Relaxed structures: Fm-3m Pt(111) on P63mc ZnS(0001)A [4H polytype]

7 cells of Pt(111) on 4 of ZnS(0001)A, with [12-3] along [11-20]; the film is strained by +3.1% and +3.1% in the plane and −3.7% along its normal. The learned potential PET-MAD placed the film on the substrate, for up to three pairs of terminations. DFT then relaxed up to 6 Å on each side of the interface, with the rest of the substrate held and the rest of the film rigid, and the same atoms of each slab alone.

The strained slab of Fm-3m Pt(111) alone (Pt42), relaxed in r2SCAN+rVV10:
42
Lattice="7.5918 0 0 -3.7959 6.5747 0 0 0 24" pbc="T T F"
Pt 6.81 0.131 6.576
Pt 1.93 1.07 6.576
Pt 4.641 2.009 6.576
Pt -0.239 2.948 6.576
Pt 2.472 3.888 6.576
Pt -2.408 4.827 6.576
Pt 0.303 5.766 6.576
Pt 5.184 0.444 8.781
Pt 0.304 1.384 8.781
Pt 3.015 2.323 8.781
Pt -1.865 3.262 8.781
Pt 0.846 4.201 8.781
Pt 3.557 5.141 8.781
Pt -1.323 6.08 8.781
Pt 3.555 0.757 10.932
Pt 6.266 1.696 10.932
Pt 1.386 2.635 10.932
Pt 4.097 3.575 10.932
Pt -0.783 4.514 10.932
Pt 1.928 5.453 10.932
Pt -2.953 6.392 10.932
Pt 6.808 0.129 13.084
Pt 1.927 1.068 13.084
Pt 4.639 2.007 13.084
Pt -0.242 2.946 13.084
Pt 2.47 3.886 13.084
Pt -2.411 4.825 13.084
Pt 0.3 5.764 13.084
Pt 5.18 0.443 15.247
Pt 0.3 1.383 15.247
Pt 3.011 2.322 15.247
Pt -1.87 3.261 15.247
Pt 0.842 4.2 15.247
Pt 3.553 5.14 15.247
Pt -1.327 6.079 15.247
Pt 3.551 0.758 17.447
Pt 6.262 1.698 17.447
Pt 1.382 2.637 17.447
Pt 4.093 3.576 17.447
Pt -0.787 4.515 17.447
Pt 1.924 5.455 17.447
Pt -2.957 6.394 17.447

The interface (Pt42S32Zn32), relaxed in r2SCAN+rVV10:
106
Lattice="7.5918 0 0 -3.7959 6.5747 0 0 0 50.4" pbc="T T F"
S -1.9 3.336 7.137
S -3.764 6.56 7.136
S -0.039 6.561 7.138
Zn -1.901 5.486 8.025
Zn -0.384 1.977 8.066
Zn 4.178 1.977 8.067
Zn 1.894 5.923 8.069
S 0.001 2.197 10.338
S 3.793 2.196 10.338
S 1.897 5.48 10.34
S -1.899 5.483 10.379
Zn -1.899 3.304 11.131
Zn 1.897 3.291 11.116
Zn -3.784 6.572 11.131
Zn -0.013 6.571 11.131
S 0 0 13.454
S 3.796 0 13.454
S -1.898 3.287 13.454
S 1.898 3.287 13.454
Zn 1.898 1.096 14.234
Zn 5.694 1.096 14.234
Zn 0 4.383 14.234
Zn 3.796 4.383 14.234
S 1.898 1.096 16.564
S 5.694 1.096 16.564
S 0 4.383 16.564
S 3.796 4.383 16.564
Zn 0 0 17.344
Zn 3.796 0 17.344
Zn -1.898 3.287 17.344
Zn 1.898 3.287 17.344
S 0 0 19.667
S 3.796 0 19.667
S -1.898 3.287 19.667
S 1.898 3.287 19.667
Zn 0 2.192 20.446
Zn 3.796 2.192 20.446
Zn -1.898 5.479 20.446
Zn 1.898 5.479 20.446
S 0 2.192 22.777
S 3.796 2.192 22.777
S -1.898 5.479 22.777
S 1.898 5.479 22.777
Zn 0 0 23.556
Zn 3.796 0 23.556
Zn -1.898 3.287 23.556
Zn 1.898 3.287 23.556
S 7.582 0.008 25.887
S -1.893 3.28 25.852
S 1.919 3.285 25.886
S -0.003 6.55 25.887
Zn 1.902 1.089 26.643
Zn 5.673 1.11 26.659
Zn -0.003 4.346 26.659
Zn 3.83 4.386 26.655
S 1.905 1.084 29.009
S 5.633 1.158 28.973
S -0.022 4.279 28.973
S 3.905 4.39 28.967
Zn 7.561 0.045 29.73
Zn 1.977 3.279 29.734
Zn -0.025 6.503 29.746
Zn -1.887 3.276 30.123
S 1.92 5.457 31.267
Pt 6.998 0.336 32.323
Pt 1.921 1.074 32.336
Pt 4.715 1.975 32.313
Pt -0.259 3.044 32.315
Pt 2.54 3.621 32.325
Pt -2.492 4.781 32.313
Pt 0.023 5.842 32.328
Pt 5.194 0.422 34.553
Pt 0.317 1.446 34.583
Pt 3.048 2.278 34.583
Pt -1.875 3.266 34.565
Pt 0.854 4.23 34.552
Pt 3.519 5.145 34.552
Pt -1.393 6.073 34.584
Pt 6.269 1.7 36.736
Pt 4.09 3.567 36.735
Pt -0.796 4.52 36.735
Pt 1.921 5.454 36.748
Pt 3.551 0.735 36.755
Pt 1.399 2.649 36.756
Pt -2.981 6.404 36.757
Pt 6.802 0.132 38.899
Pt 1.922 1.071 38.899
Pt 4.633 2.01 38.899
Pt -0.247 2.95 38.899
Pt 2.464 3.889 38.899
Pt -2.417 4.828 38.899
Pt 0.295 5.767 38.899
Pt 5.174 0.447 41.062
Pt 0.294 1.386 41.062
Pt 3.005 2.325 41.062
Pt -1.875 3.264 41.062
Pt 0.836 4.204 41.062
Pt 3.547 5.143 41.062
Pt -1.333 6.082 41.062
Pt 3.545 0.761 43.262
Pt 6.256 1.701 43.262
Pt 1.376 2.64 43.262
Pt 4.087 3.579 43.262
Pt -0.793 4.519 43.262
Pt 1.918 5.458 43.262
Pt -2.962 6.397 43.262
